Relaxed structures from a DFT study of a free-standing 0.46 nm thick (100) film of ZrN (Fm-3m); 2 atomic layers

They can include metastable forms, forms that only their symmetry keeps from distorting, and reference structures, such as a clean host or a free molecule. Many lattices were held, and may come from another functional.

A film (2 N and 2 Zr atoms), relaxed in PBEsol:
4
Lattice="3.2402 0 0 0 3.2402 0 0 0 17.3" pbc="T T F"
N 0 0 7.488
Zr 1.62 1.62 7.609
Zr 0 0 9.691
N 1.62 1.62 9.812

A film (2 N and 2 Zr atoms), relaxed in r2SCAN:
4
Lattice="3.2402 0 0 0 3.2402 0 0 0 17.3" pbc="T T F"
N 0 0 7.485
Zr 1.62 1.62 7.584
Zr 0 0 9.716
N 1.62 1.62 9.815
